Relaxed structures: Fm-3m TiN(100) on Pmn21 Te2SO7(010)

9 cells of TiN(100) on 2 of Te2SO7(010), with [01-1] along [100]; the film is strained by +2.4% and −1.7% in the plane and +0.1% along its normal. The learned potential PET-MAD placed the film on the substrate, for up to three pairs of terminations. DFT then relaxed up to 6 Å on each side of the interface, with the rest of the substrate held and the rest of the film rigid, and the same atoms of each slab alone.

The strained slab of Fm-3m TiN(100) alone (54 N and 54 Ti atoms), relaxed in r2SCAN+rVV10:
108
Lattice="0 8.8242 0 -9.1958 0 0 0 0 24" pbc="T T F"
N -7.149 1.409 6.703
N -4.083 1.409 6.703
N -1.018 1.409 6.703
N -7.149 4.35 6.703
N -4.083 4.35 6.703
N -1.018 4.35 6.703
N -7.149 7.292 6.703
N -4.083 7.292 6.703
N -1.018 7.292 6.703
Ti -8.681 2.88 6.87
Ti -5.616 2.88 6.87
Ti -2.551 2.88 6.87
Ti -8.681 5.821 6.87
Ti -5.616 5.821 6.87
Ti -2.551 5.821 6.87
Ti -8.681 8.762 6.87
Ti -5.616 8.762 6.87
Ti -2.551 8.762 6.87
N -8.681 2.88 8.833
N -5.616 2.88 8.833
N -2.551 2.88 8.833
N -8.681 5.821 8.833
N -5.616 5.821 8.833
N -2.551 5.821 8.833
N -8.681 8.763 8.833
N -5.616 8.763 8.833
N -2.551 8.762 8.833
Ti -7.149 1.409 8.895
Ti -4.083 1.409 8.895
Ti -1.018 1.409 8.895
Ti -7.149 4.35 8.895
Ti -4.083 4.35 8.895
Ti -1.018 4.35 8.895
Ti -7.149 7.292 8.895
Ti -4.083 7.292 8.895
Ti -1.018 7.292 8.895
Ti -8.681 2.88 10.937
Ti -5.616 2.88 10.937
Ti -2.55 2.88 10.937
Ti -8.681 5.821 10.937
Ti -5.616 5.822 10.937
Ti -2.551 5.821 10.937
Ti -8.681 8.762 10.937
Ti -5.616 8.762 10.937
Ti -2.551 8.762 10.937
N -7.148 1.409 10.982
N -4.083 1.409 10.982
N -1.018 1.409 10.982
N -7.149 4.351 10.982
N -4.083 4.351 10.982
N -1.018 4.351 10.982
N -7.149 7.292 10.982
N -4.083 7.292 10.982
N -1.018 7.292 10.982
N -8.68 2.879 13.043
N -5.614 2.879 13.043
N -2.549 2.879 13.043
N -8.68 5.821 13.043
N -5.614 5.821 13.043
N -2.549 5.821 13.043
N -8.68 8.762 13.043
N -5.614 8.762 13.043
N -2.549 8.762 13.043
Ti -7.15 1.409 13.071
Ti -4.084 1.409 13.071
Ti -1.019 1.409 13.071
Ti -7.15 4.351 13.071
Ti -4.084 4.351 13.071
Ti -1.019 4.351 13.071
Ti -7.15 7.292 13.071
Ti -4.084 7.292 13.071
Ti -1.019 7.292 13.071
Ti -8.681 2.879 15.15
Ti -5.616 2.879 15.15
Ti -2.551 2.879 15.15
Ti -8.681 5.82 15.15
Ti -5.616 5.82 15.15
Ti -2.551 5.82 15.15
Ti -8.681 8.761 15.15
Ti -5.616 8.761 15.15
Ti -2.551 8.761 15.15
N -7.147 1.408 15.169
N -4.081 1.408 15.169
N -1.016 1.408 15.169
N -7.147 4.349 15.169
N -4.081 4.349 15.169
N -1.016 4.349 15.169
N -7.147 7.291 15.169
N -4.081 7.291 15.169
N -1.016 7.291 15.169
Ti -7.147 1.407 17.146
Ti -4.081 1.407 17.146
Ti -1.016 1.407 17.146
Ti -7.147 4.349 17.146
Ti -4.081 4.349 17.146
Ti -1.016 4.349 17.146
Ti -7.147 7.29 17.146
Ti -4.081 7.29 17.146
Ti -1.016 7.29 17.146
N -8.678 2.88 17.323
N -5.612 2.88 17.323
N -2.547 2.88 17.323
N -8.678 5.821 17.323
N -5.612 5.821 17.323
N -2.547 5.821 17.323
N -8.678 8.763 17.323
N -5.612 8.763 17.323
N -2.547 8.763 17.323
